Relaxed structures from a DFT study of W on Hf's site in free-standing monolayer 1T-HfS2

They can include metastable forms and reference structures, such as a clean host or a free molecule. Learned potentials proposed many of the starting structures, and made any amorphous part.

A slab (Hf35S72W, charge -2, net moment 2 μB), relaxed in r2SCAN+rVV10:
108
Lattice="21.7999 0 0 -10.8999 18.8793 0 0 0 19" pbc="T T F"
S 1.758 1.017 8.036
S 20.041 1.015 8.034
S 0.001 4.173 8.046
S -7.288 16.793 8.049
S 7.287 16.793 8.048
S 10.899 16.847 8.039
S 5.424 1.038 8.064
S 9.075 1.043 8.065
S 12.723 1.044 8.064
S 16.374 1.039 8.064
S 3.612 4.179 8.064
S 7.258 4.19 8.053
S 10.9 4.193 8.062
S 14.542 4.19 8.053
S 18.187 4.179 8.064
S -1.81 7.333 8.065
S 1.809 7.333 8.065
S 5.442 7.339 8.064
S 9.081 7.343 8.061
S 12.718 7.343 8.062
S 16.357 7.339 8.063
S -3.632 10.49 8.058
S 0 10.487 8.069
S 3.631 10.49 8.06
S 7.265 10.497 8.066
S 10.9 10.499 8.054
S 14.533 10.497 8.066
S -5.456 13.646 8.067
S -1.819 13.637 8.069
S 1.819 13.637 8.07
S 5.455 13.646 8.066
S 9.087 13.661 8.065
S 12.712 13.662 8.065
S -3.646 16.78 8.068
S 0 16.779 8.061
S 3.645 16.78 8.067
W 0 0 9.5
Hf 3.534 0 9.501
Hf 7.228 0 9.501
Hf 10.9 -0.001 9.501
Hf 14.572 -0.001 9.5
Hf 18.265 -0.001 9.499
Hf -1.77 3.062 9.498
Hf 1.767 3.064 9.5
Hf 5.418 3.127 9.484
Hf 9.072 3.139 9.493
Hf 12.726 3.138 9.494
Hf 16.379 3.128 9.485
Hf -3.614 6.26 9.499
Hf 0 6.257 9.514
Hf 3.615 6.26 9.499
Hf 7.255 6.287 9.494
Hf 10.9 6.293 9.496
Hf 14.545 6.288 9.494
Hf -5.45 9.44 9.499
Hf -1.818 9.427 9.505
Hf 1.818 9.427 9.506
Hf 5.45 9.439 9.5
Hf 9.082 9.451 9.495
Hf 12.718 9.452 9.495
Hf -7.286 12.619 9.501
Hf -3.645 12.591 9.506
Hf 0 12.586 9.506
Hf 3.644 12.59 9.507
Hf 7.285 12.619 9.501
Hf 10.899 12.621 9.487
Hf -1.827 15.74 9.508
Hf 1.826 15.74 9.508
Hf -9.132 15.816 9.502
Hf -5.481 15.751 9.516
Hf 5.48 15.75 9.515
Hf 9.132 15.815 9.501
S 7.255 2.098 10.933
S 10.9 2.099 10.94
S 14.546 2.098 10.933
S -1.813 5.217 10.935
S 1.813 5.217 10.935
S 5.445 5.233 10.934
S 9.081 5.241 10.931
S 12.72 5.241 10.932
S 16.356 5.232 10.933
S -3.634 8.381 10.933
S 0 8.38 10.947
S 3.634 8.381 10.934
S 7.268 8.388 10.941
S 10.9 8.392 10.932
S 14.532 8.388 10.941
S -5.457 11.539 10.936
S -1.819 11.535 10.938
S 1.819 11.535 10.941
S 5.458 11.539 10.936
S 9.09 11.546 10.936
S 12.71 11.546 10.935
S -7.288 14.699 10.936
S -3.643 14.688 10.948
S 0 14.685 10.94
S 3.643 14.688 10.948
S 7.288 14.699 10.935
S -5.475 17.839 10.936
S -1.824 17.835 10.937
S 1.824 17.835 10.936
S 5.475 17.84 10.936
S 0 2.031 10.961
S 3.613 2.086 10.952
S 18.188 2.085 10.951
S 10.9 14.705 10.954
S -9.141 17.863 10.966
S 9.141 17.862 10.964

A slab (Hf35S72W, charge -2, net moment 4 μB), relaxed in r2SCAN+rVV10:
108
Lattice="21.7999 0 0 -10.8999 18.8793 0 0 0 19" pbc="T T F"
S 1.763 1.021 8.041
S 20.038 1.022 8.041
S 10.902 16.841 8.041
S 5.427 1.039 8.066
S 9.078 1.047 8.069
S 12.723 1.047 8.068
S 16.374 1.039 8.066
S 0 4.177 8.059
S 3.615 4.182 8.064
S 7.261 4.192 8.066
S 10.9 4.195 8.06
S 14.54 4.192 8.066
S 18.184 4.182 8.062
S -1.808 7.333 8.066
S 1.809 7.334 8.065
S 5.445 7.339 8.065
S 9.082 7.343 8.066
S 12.719 7.343 8.068
S 16.355 7.339 8.061
S -3.631 10.491 8.064
S 0 10.486 8.054
S 3.632 10.491 8.064
S 7.268 10.494 8.059
S 10.9 10.496 8.063
S 14.532 10.494 8.057
S -5.454 13.646 8.065
S -1.821 13.636 8.061
S 1.821 13.636 8.064
S 5.454 13.646 8.063
S 9.086 13.659 8.061
S 12.714 13.658 8.061
S -7.284 16.793 8.057
S -3.644 16.781 8.06
S 0.001 16.782 8.062
S 3.644 16.781 8.06
S 7.285 16.793 8.056
W 0 -0.001 9.5
Hf 3.541 -0.001 9.501
Hf 7.235 -0.001 9.501
Hf 10.9 0 9.501
Hf 14.565 0.001 9.5
Hf 18.257 0.001 9.499
Hf -1.776 3.077 9.501
Hf 1.772 3.075 9.502
Hf 5.425 3.133 9.488
Hf 9.079 3.144 9.503
Hf 12.721 3.145 9.502
Hf 16.373 3.136 9.487
Hf -3.619 6.273 9.502
Hf -0.001 6.268 9.516
Hf 3.617 6.271 9.503
Hf 7.258 6.292 9.503
Hf 10.901 6.295 9.506
Hf 14.543 6.293 9.503
Hf -5.45 9.44 9.501
Hf -1.82 9.431 9.503
Hf 1.816 9.431 9.503
Hf 5.45 9.44 9.501
Hf 9.084 9.448 9.5
Hf 12.719 9.449 9.501
Hf -7.28 12.607 9.5
Hf -3.644 12.587 9.501
Hf -0.001 12.584 9.499
Hf 3.642 12.586 9.5
Hf 7.284 12.609 9.498
Hf 10.901 12.612 9.484
Hf -5.475 15.745 9.514
Hf -1.823 15.734 9.501
Hf 1.82 15.736 9.5
Hf 5.473 15.745 9.513
Hf 9.126 15.806 9.497
Hf 12.674 15.802 9.499
S 3.614 2.086 10.943
S 7.254 2.098 10.942
S 10.899 2.097 10.941
S 14.544 2.098 10.943
S 18.185 2.086 10.943
S -1.814 5.22 10.939
S 1.813 5.22 10.939
S 5.444 5.232 10.938
S 9.078 5.242 10.94
S 12.721 5.243 10.943
S 16.354 5.232 10.937
S -3.633 8.385 10.945
S -0.001 8.382 10.939
S 3.632 8.384 10.943
S 7.267 8.388 10.939
S 10.9 8.393 10.95
S 14.531 8.388 10.939
S -5.456 11.54 10.941
S -1.82 11.535 10.936
S 1.819 11.536 10.938
S 5.456 11.54 10.937
S 9.091 11.547 10.936
S 12.708 11.547 10.936
S -7.285 14.697 10.939
S -3.641 14.688 10.938
S 0 14.684 10.944
S 3.64 14.688 10.937
S 7.285 14.697 10.936
S 10.899 14.702 10.942
S -5.475 17.84 10.935
S -1.824 17.832 10.935
S 1.822 17.833 10.934
S 5.473 17.84 10.934
S -0.002 2.037 10.958
S -9.137 17.857 10.959
S 9.137 17.858 10.959

A slab (Hf35S72W, charge -2), relaxed in r2SCAN+rVV10:
108
Lattice="21.7999 0 0 -10.8999 18.8793 0 0 0 19" pbc="T T F"
S 10.958 16.823 7.902
S 1.702 0.955 8.029
S 5.429 1.037 8.033
S 7.253 4.189 8.048
S 10.898 10.498 8.047
S -5.454 13.636 8.046
S 12.715 13.647 8.033
S 9.096 13.694 8.047
S -7.277 16.774 8.022
S -3.641 16.776 8.048
S 9.074 1.041 8.056
S 12.725 1.043 8.062
S 16.382 1.036 8.069
S 20.049 0.996 8.1
S -0.021 4.156 8.07
S 3.588 4.161 8.054
S 10.896 4.192 8.059
S 14.539 4.188 8.063
S 18.193 4.161 8.075
S -1.811 7.321 8.063
S 1.802 7.324 8.061
S 5.434 7.335 8.059
S 9.077 7.343 8.055
S 12.715 7.342 8.062
S 16.354 7.33 8.06
S -3.632 10.482 8.055
S 0.003 10.479 8.058
S 3.633 10.494 8.06
S 7.265 10.511 8.061
S 14.532 10.49 8.054
S -1.816 13.631 8.053
S 1.83 13.635 8.061
S 5.463 13.662 8.07
S 0.006 16.777 8.055
S 3.66 16.779 8.073
S 7.292 16.803 8.058
Hf -7.373 18.868 9.424
Hf 1.733 3.008 9.486
Hf 5.404 3.12 9.461
Hf 9.067 3.135 9.483
Hf 12.727 3.134 9.488
Hf 16.383 3.105 9.493
Hf 0.002 6.245 9.516
Hf 3.609 6.25 9.489
Hf 7.248 6.291 9.48
Hf 10.895 6.299 9.491
Hf 14.54 6.282 9.494
Hf 18.173 6.257 9.495
Hf -1.817 9.423 9.494
Hf 1.826 9.425 9.5
Hf 16.341 9.443 9.493
Hf 5.462 9.461 9.492
Hf 9.076 9.472 9.477
Hf 12.709 9.466 9.491
Hf -3.647 12.592 9.491
Hf 0.01 12.588 9.49
Hf 3.666 12.599 9.51
Hf 14.504 12.627 9.487
Hf 7.324 12.689 9.497
Hf 10.876 12.657 9.451
Hf -5.499 15.745 9.49
Hf -1.827 15.736 9.49
Hf 1.846 15.742 9.496
Hf 5.528 15.753 9.545
Hf 12.624 15.796 9.469
Hf 9.225 15.975 9.5
W 10.763 18.657 9.486
Hf 7.388 18.831 9.53
Hf -3.672 18.868 9.486
Hf 0.009 18.873 9.489
Hf 3.693 18.873 9.5
Hf 20.019 3.064 9.559
S -0.028 1.952 10.946
S 3.601 2.06 10.907
S 7.242 2.093 10.916
S 10.892 2.096 10.925
S 14.535 2.097 10.939
S -1.816 5.226 10.949
S 1.808 5.188 10.922
S 5.439 5.22 10.918
S 9.072 5.24 10.921
S 12.711 5.241 10.928
S 16.349 5.237 10.934
S -3.635 8.381 10.925
S 0.001 8.378 10.931
S 3.635 8.373 10.922
S 7.269 8.39 10.923
S 10.892 8.398 10.924
S 14.528 8.392 10.928
S -5.457 11.541 10.921
S -1.817 11.533 10.92
S 1.82 11.533 10.927
S 5.469 11.544 10.927
S 9.1 11.558 10.922
S 12.704 11.555 10.916
S -7.291 14.702 10.919
S -3.642 14.685 10.919
S 0 14.683 10.922
S 3.642 14.687 10.943
S 10.909 14.713 10.938
S -5.497 17.837 10.906
S -1.831 17.83 10.921
S 1.817 17.832 10.931
S -9.173 17.856 10.887
S 18.168 2.092 10.965
S 7.312 14.722 10.951
S 5.461 17.837 10.96
S 9.088 17.894 11.098

A slab (Hf35S72W, charge -2, net moment 2 μB), relaxed in HSE06:
108
Lattice="21.8967 0 0 -10.9484 18.9631 0 0 0 19" pbc="T T F"
S 1.771 1.025 8.042
S 20.124 1.023 8.041
S 10.947 16.917 8.043
S 5.451 1.044 8.066
S 9.116 1.049 8.069
S 12.78 1.049 8.068
S 16.445 1.044 8.07
S -0.001 4.195 8.054
S 3.628 4.201 8.068
S 7.291 4.211 8.054
S 10.948 4.213 8.066
S 14.605 4.211 8.057
S 18.267 4.2 8.071
S -1.819 7.367 8.074
S 1.817 7.367 8.071
S 5.466 7.373 8.07
S 9.122 7.376 8.065
S 12.775 7.377 8.068
S 16.43 7.372 8.071
S -3.648 10.536 8.065
S -0.001 10.534 8.076
S 3.647 10.537 8.063
S 7.297 10.544 8.071
S 10.948 10.543 8.057
S 14.599 10.544 8.073
S -5.479 13.706 8.073
S -1.827 13.696 8.074
S 1.826 13.697 8.075
S 5.478 13.706 8.071
S 9.126 13.72 8.07
S 12.77 13.72 8.069
S -7.318 16.866 8.054
S -3.662 16.854 8.071
S 0 16.854 8.062
S 3.661 16.855 8.072
S 7.316 16.867 8.055
W -0.001 0.002 9.501
Hf 3.55 0.001 9.498
Hf 7.261 0.001 9.5
Hf 10.948 0 9.5
Hf 14.635 0 9.501
Hf 18.346 0 9.502
Hf -1.775 3.076 9.5
Hf 1.777 3.078 9.499
Hf 5.446 3.145 9.483
Hf 16.451 3.145 9.486
Hf 9.114 3.155 9.493
Hf 12.782 3.154 9.495
Hf -3.63 6.29 9.503
Hf 0.001 6.29 9.519
Hf 3.631 6.291 9.501
Hf 7.288 6.317 9.495
Hf 10.948 6.322 9.498
Hf 14.608 6.317 9.497
Hf -5.474 9.482 9.504
Hf -1.826 9.471 9.51
Hf 1.827 9.471 9.509
Hf 5.474 9.482 9.502
Hf 9.122 9.493 9.496
Hf 12.774 9.493 9.497
Hf -3.66 12.647 9.509
Hf 0 12.642 9.507
Hf 3.66 12.646 9.508
Hf -7.318 12.675 9.503
Hf 7.317 12.674 9.502
Hf 10.948 12.674 9.486
Hf -5.503 15.819 9.518
Hf -1.834 15.81 9.507
Hf 1.834 15.809 9.507
Hf 5.502 15.818 9.519
Hf -9.174 15.888 9.5
Hf 9.172 15.887 9.5
S 3.632 2.097 10.946
S 7.288 2.109 10.929
S 10.948 2.109 10.938
S 14.61 2.108 10.93
S 18.267 2.097 10.948
S -1.821 5.242 10.935
S 1.823 5.242 10.932
S 5.47 5.257 10.931
S 9.122 5.266 10.928
S 12.775 5.266 10.931
S 16.428 5.256 10.932
S -3.65 8.419 10.935
S 0.001 8.42 10.949
S 3.652 8.419 10.933
S 7.301 8.427 10.941
S 10.949 8.43 10.93
S 14.596 8.427 10.942
S -5.482 11.592 10.936
S -1.826 11.588 10.939
S 1.827 11.588 10.94
S 5.483 11.591 10.933
S 9.131 11.598 10.933
S 12.766 11.598 10.932
S -7.319 14.765 10.933
S -3.656 14.754 10.947
S 0.001 14.752 10.937
S 3.657 14.753 10.948
S 7.32 14.764 10.933
S 10.948 14.77 10.948
S -5.497 17.92 10.932
S -1.831 17.916 10.932
S 1.832 17.915 10.932
S 5.498 17.92 10.934
S 0.002 2.045 10.957
S -9.176 17.941 10.959
S 9.178 17.94 10.958

A slab (Hf35S72W, charge +2), relaxed in HSE06:
108
Lattice="21.8967 0 0 -10.9484 18.9631 0 0 0 19" pbc="T T F"
S 5.482 1.082 8.032
S 16.417 1.081 8.028
S 0.002 4.177 8.041
S 3.68 4.204 8.032
S 18.221 4.205 8.028
S 9.147 13.675 8.032
S 12.752 13.674 8.03
S -7.33 16.875 8.041
S 7.333 16.872 8.04
S 9.119 1.062 8.083
S 12.781 1.061 8.082
S 7.302 4.215 8.098
S 10.949 4.218 8.104
S 14.596 4.215 8.093
S -1.825 7.36 8.064
S 1.83 7.36 8.065
S 5.48 7.363 8.086
S 9.128 7.372 8.107
S 12.77 7.372 8.104
S 16.42 7.363 8.082
S -3.653 10.53 8.068
S 0.003 10.531 8.06
S 3.657 10.531 8.07
S 7.311 10.535 8.086
S 10.949 10.531 8.097
S 14.588 10.535 8.083
S -5.485 13.697 8.061
S -1.824 13.696 8.059
S 1.83 13.696 8.06
S 5.489 13.698 8.065
S -3.657 16.865 8.062
S 0.002 16.861 8.068
S 3.661 16.864 8.064
S 1.647 0.945 8.165
S 20.256 0.949 8.164
S 10.952 17.064 8.165
Hf 3.713 0.052 9.383
Hf 18.19 0.054 9.374
Hf 1.902 3.183 9.379
Hf 19.997 3.183 9.377
Hf 9.143 15.724 9.382
Hf 12.759 15.722 9.379
Hf 5.515 3.182 9.541
Hf 9.135 3.163 9.536
Hf 12.763 3.163 9.533
Hf 16.385 3.182 9.535
Hf -3.647 6.349 9.508
Hf 0.002 6.312 9.488
Hf 3.651 6.348 9.511
Hf 7.309 6.328 9.538
Hf 14.591 6.329 9.533
Hf -5.47 9.482 9.5
Hf -1.816 9.485 9.49
Hf 1.82 9.485 9.491
Hf 5.473 9.482 9.504
Hf 9.123 9.47 9.538
Hf 12.777 9.471 9.535
Hf -7.272 12.627 9.508
Hf -3.64 12.645 9.489
Hf 0.002 12.641 9.496
Hf 3.645 12.645 9.491
Hf 7.276 12.627 9.51
Hf 10.95 12.596 9.54
Hf -5.478 15.804 9.482
Hf -1.823 15.793 9.489
Hf 1.826 15.793 9.49
Hf 5.482 15.806 9.487
Hf -3.623 18.947 9.509
Hf 3.627 18.947 9.508
Hf 0.001 18.959 9.501
Hf 10.949 6.32 9.552
W 0.004 -0.002 9.859
S 0 2.002 10.93
S 3.617 2.085 10.891
S 14.613 2.092 10.948
S 18.282 2.086 10.887
S -1.814 5.199 10.898
S 1.815 5.198 10.899
S 16.443 5.262 10.948
S -3.639 8.42 10.936
S 0.001 8.405 10.92
S 3.641 8.421 10.939
S -5.473 11.598 10.935
S -1.825 11.586 10.924
S 1.829 11.586 10.925
S 5.477 11.599 10.939
S 12.782 11.607 10.95
S -7.349 14.79 10.897
S -3.667 14.759 10.917
S 0.002 14.751 10.924
S 3.67 14.759 10.92
S 7.354 14.792 10.899
S 10.952 14.788 10.89
S -5.534 17.931 10.898
S -1.833 17.903 10.936
S 1.837 17.904 10.936
S 5.54 17.935 10.896
S -9.211 17.959 10.932
S 9.214 17.963 10.929
S 7.288 2.09 10.951
S 10.951 2.092 10.956
S 5.456 5.262 10.953
S 9.119 5.262 10.972
S 12.782 5.262 10.97
S 7.289 8.434 10.96
S 10.951 8.435 10.972
S 14.612 8.434 10.956
S 9.119 11.607 10.952

A slab (Hf35S72W, charge +1, net moment 1 μB), relaxed in HSE06:
108
Lattice="21.8967 0 0 -10.9484 18.9631 0 0 0 19" pbc="T T F"
S 5.447 1.047 8.049
S 16.449 1.046 8.049
S 0 4.195 8.046
S 3.627 4.191 8.049
S 18.269 4.191 8.048
S -1.825 7.364 8.041
S 1.824 7.365 8.041
S -3.657 10.534 8.044
S 0 10.532 8.034
S 3.657 10.534 8.045
S -1.829 13.702 8.035
S 1.829 13.702 8.035
S -3.659 16.868 8.04
S 0 16.865 8.039
S 3.659 16.867 8.04
S 1.738 1.004 8.058
S 20.158 1.004 8.058
S 9.116 1.059 8.051
S 12.781 1.059 8.051
S 7.291 4.215 8.056
S 10.948 4.221 8.059
S 14.605 4.215 8.055
S 5.474 7.374 8.054
S 9.124 7.386 8.069
S 12.772 7.386 8.068
S 16.422 7.374 8.052
S 7.31 10.549 8.063
S 14.586 10.549 8.062
S 10.948 10.563 8.085
S -5.492 13.705 8.054
S 5.491 13.705 8.055
S 9.142 13.758 8.103
S 12.754 13.758 8.103
S -7.347 16.847 8.078
S 7.346 16.846 8.078
S 10.947 16.964 8.059
W 10.948 18.833 9.353
Hf 3.629 0.005 9.48
Hf 7.294 0.013 9.486
Hf 10.948 0.009 9.481
Hf 14.602 0.013 9.487
Hf 18.267 0.005 9.479
Hf -1.802 3.147 9.495
Hf 1.802 3.147 9.495
Hf 5.464 3.161 9.477
Hf 9.121 3.164 9.487
Hf 12.775 3.164 9.487
Hf 16.432 3.161 9.477
Hf 0 6.319 9.469
Hf 3.645 6.31 9.473
Hf 7.297 6.319 9.493
Hf 10.948 6.319 9.497
Hf 14.599 6.319 9.492
Hf 18.251 6.31 9.472
Hf -5.465 9.472 9.488
Hf -1.823 9.48 9.468
Hf 1.822 9.48 9.469
Hf 5.465 9.472 9.489
Hf 9.126 9.479 9.51
Hf 12.77 9.479 9.509
Hf -7.287 12.62 9.488
Hf -3.644 12.644 9.466
Hf 0 12.64 9.461
Hf 3.643 12.644 9.467
Hf 7.286 12.62 9.489
Hf 10.948 12.646 9.532
Hf -5.445 15.819 9.469
Hf -1.817 15.808 9.471
Hf 1.816 15.808 9.471
Hf 5.444 15.819 9.47
Hf -9.053 15.775 9.603
Hf 9.052 15.775 9.605
S 0 1.95 10.838
S 3.625 2.092 10.913
S 7.285 2.109 10.915
S 10.948 2.108 10.916
S 14.611 2.109 10.915
S 18.271 2.092 10.913
S -1.814 5.244 10.91
S 1.813 5.244 10.911
S 5.46 5.26 10.914
S 9.119 5.267 10.924
S 12.777 5.267 10.924
S 16.436 5.26 10.913
S -3.643 8.422 10.908
S -0.001 8.422 10.901
S 3.641 8.422 10.909
S 7.29 8.431 10.925
S 10.948 8.432 10.937
S 14.606 8.431 10.924
S -5.471 11.6 10.916
S -1.824 11.591 10.898
S 1.823 11.591 10.898
S 5.47 11.6 10.917
S 9.113 11.602 10.941
S 12.783 11.602 10.94
S -0.001 14.75 10.9
S -3.651 14.755 10.904
S 3.65 14.755 10.904
S -5.495 17.916 10.909
S -1.83 17.911 10.906
S 1.83 17.911 10.906
S 5.495 17.916 10.91
S -9.241 17.989 10.891
S 9.24 17.989 10.892
S -7.277 14.768 10.965
S 7.276 14.768 10.966
S 10.948 14.784 10.962

A slab (Hf35S72W, net moment 2 μB), relaxed in HSE06:
108
Lattice="21.8967 0 0 -10.9484 18.9631 0 0 0 19" pbc="T T F"
S 1.763 1.014 8.027
S 5.464 1.048 8.048
S -0.014 4.196 8.048
S 3.642 4.203 8.045
S 12.785 1.05 8.079
S 16.457 1.039 8.095
S 20.154 1 8.095
S 9.124 1.05 8.069
S 7.298 4.21 8.061
S 10.953 4.212 8.073
S 14.608 4.208 8.078
S 18.262 4.189 8.069
S -1.825 7.364 8.064
S 1.823 7.368 8.056
S 5.474 7.373 8.064
S 9.127 7.375 8.071
S 12.778 7.375 8.078
S 16.428 7.367 8.072
S -3.651 10.533 8.065
S 0.003 10.533 8.062
S 3.653 10.538 8.065
S 7.304 10.545 8.074
S 10.951 10.544 8.076
S 14.595 10.541 8.072
S -5.481 13.699 8.067
S -1.824 13.698 8.064
S 1.832 13.699 8.071
S 5.485 13.71 8.078
S 9.13 13.73 8.093
S 12.761 13.72 8.07
S -7.319 16.849 8.052
S -3.654 16.856 8.061
S 0.005 16.856 8.07
S 3.668 16.857 8.081
S 7.331 16.873 8.097
S 10.946 16.951 8.095
Hf 3.591 0.007 9.449
Hf 1.803 3.103 9.448
Hf 7.28 0 9.495
Hf 10.95 -0.001 9.503
Hf -1.817 3.147 9.497
Hf 16.43 3.145 9.508
Hf 5.462 3.152 9.477
Hf 9.12 3.155 9.498
Hf 12.776 3.154 9.506
Hf -3.644 6.315 9.5
Hf 0.012 6.307 9.491
Hf 3.641 6.301 9.489
Hf 7.294 6.318 9.495
Hf 10.948 6.319 9.506
Hf 14.6 6.315 9.51
Hf -5.472 9.48 9.5
Hf -1.819 9.477 9.491
Hf 1.83 9.477 9.495
Hf 5.476 9.481 9.498
Hf 9.121 9.484 9.502
Hf 12.771 9.484 9.509
Hf -7.299 12.645 9.501
Hf -3.649 12.646 9.492
Hf 0.004 12.642 9.496
Hf 3.658 12.644 9.504
Hf 7.31 12.66 9.508
Hf 10.939 12.653 9.507
Hf -9.127 15.81 9.499
Hf -5.477 15.817 9.496
Hf -1.824 15.807 9.5
Hf 1.832 15.806 9.507
Hf 5.49 15.81 9.524
W -10.943 18.958 9.501
Hf 3.673 18.961 9.512
Hf 9.149 15.858 9.551
Hf 7.362 18.955 9.55
S 0.006 2.011 10.903
S 3.62 2.089 10.903
S 7.283 2.106 10.924
S 10.946 2.106 10.936
S 14.607 2.107 10.944
S 18.272 2.112 10.95
S -1.809 5.241 10.929
S 1.821 5.231 10.904
S 5.466 5.253 10.921
S 9.119 5.264 10.931
S 12.776 5.265 10.939
S 16.434 5.263 10.936
S -3.643 8.42 10.929
S 0.002 8.416 10.922
S 3.648 8.416 10.923
S 7.298 8.424 10.932
S 10.948 8.429 10.938
S 14.603 8.429 10.936
S -5.476 11.595 10.93
S -1.825 11.586 10.924
S 1.826 11.584 10.928
S 5.478 11.588 10.933
S 9.128 11.593 10.941
S 12.775 11.598 10.935
S -0.001 14.748 10.931
S 3.655 14.749 10.941
S -7.313 14.773 10.931
S -3.657 14.753 10.926
S 10.967 14.765 10.949
S -5.506 17.922 10.909
S -1.833 17.911 10.928
S 1.829 17.91 10.937
S -9.203 17.96 10.906
S 7.311 14.757 10.953
S 5.49 17.912 10.955
S 9.191 17.945 10.973

A slab (Hf35S72W, charge +2), relaxed in rev-vdW-DF2:
108
Lattice="21.7761 0 0 -10.888 18.8586 0 0 0 19" pbc="T T F"
S -1.824 7.31 8.033
S 1.823 7.31 8.032
S -3.646 10.466 8.021
S 0 10.466 8.001
S 3.646 10.467 8.022
S -5.469 13.622 8.028
S -1.823 13.626 7.999
S 1.823 13.626 8
S 5.469 13.624 8.03
S -3.643 16.785 8.028
S 0 16.784 8.021
S 3.645 16.785 8.031
S 1.738 1.01 8.089
S 5.38 1.028 8.094
S 16.396 1.027 8.098
S 20.038 1.006 8.103
S 9.063 1.058 8.056
S 12.713 1.058 8.057
S 0 4.14 8.108
S 3.576 4.147 8.101
S 18.199 4.146 8.102
S 7.242 4.181 8.08
S 10.888 4.189 8.078
S 14.535 4.181 8.081
S 5.447 7.321 8.056
S 9.072 7.334 8.077
S 12.704 7.334 8.077
S 16.329 7.32 8.057
S 7.272 10.48 8.055
S 10.888 10.495 8.079
S 14.503 10.48 8.055
S 9.086 13.686 8.097
S 12.688 13.685 8.093
S -7.301 16.787 8.098
S 7.302 16.787 8.102
S 10.885 16.843 8.074
W -10.877 18.836 9.194
Hf 0 12.572 9.431
Hf -5.406 15.695 9.45
Hf 7.284 0.017 9.497
Hf 10.89 0.005 9.505
Hf 14.496 0.018 9.499
Hf 5.436 3.142 9.527
Hf 16.34 3.141 9.529
Hf 9.073 3.152 9.528
Hf 12.703 3.151 9.528
Hf -0.001 6.327 9.459
Hf 3.654 6.297 9.496
Hf 7.266 6.282 9.527
Hf 10.888 6.286 9.522
Hf 14.511 6.282 9.528
Hf 18.123 6.295 9.499
Hf -1.818 9.439 9.456
Hf 1.817 9.439 9.456
Hf 5.446 9.426 9.504
Hf 9.08 9.424 9.527
Hf 12.695 9.425 9.527
Hf 16.331 9.425 9.505
Hf 7.259 12.542 9.494
Hf 14.517 12.54 9.495
Hf -3.621 12.565 9.453
Hf 3.621 12.565 9.454
Hf 10.887 12.578 9.527
Hf -1.804 15.713 9.453
Hf 1.804 15.713 9.455
Hf 5.407 15.697 9.454
Hf -1.795 3.211 9.647
Hf 1.796 3.216 9.649
Hf -8.999 15.685 9.629
Hf 8.997 15.688 9.639
Hf -7.2 18.811 9.628
Hf 7.207 18.811 9.637
S 0.002 1.912 10.895
S -3.614 8.386 10.934
S 0 8.388 10.914
S 3.614 8.385 10.934
S -5.434 11.539 10.932
S -1.809 11.53 10.9
S 1.808 11.529 10.9
S 5.434 11.538 10.933
S -3.626 14.666 10.91
S 0 14.661 10.899
S 3.625 14.666 10.912
S -1.822 17.796 10.933
S 1.82 17.796 10.934
S -9.242 17.904 10.885
S 9.239 17.9 10.889
S 3.608 2.077 10.996
S 7.249 2.083 10.965
S 10.888 2.084 10.962
S 14.526 2.083 10.968
S 18.168 2.08 11.001
S 5.429 5.237 10.967
S 9.07 5.237 10.976
S 12.705 5.237 10.976
S 16.346 5.238 10.968
S -1.793 5.268 10.994
S 1.792 5.269 10.995
S 7.249 8.388 10.961
S 10.888 8.385 10.975
S 14.527 8.388 10.962
S 9.066 11.539 10.965
S 12.709 11.539 10.965
S -7.224 14.677 10.988
S 7.223 14.674 10.992
S 10.89 14.697 10.991
S -5.436 17.777 10.987
S 5.434 17.777 10.99
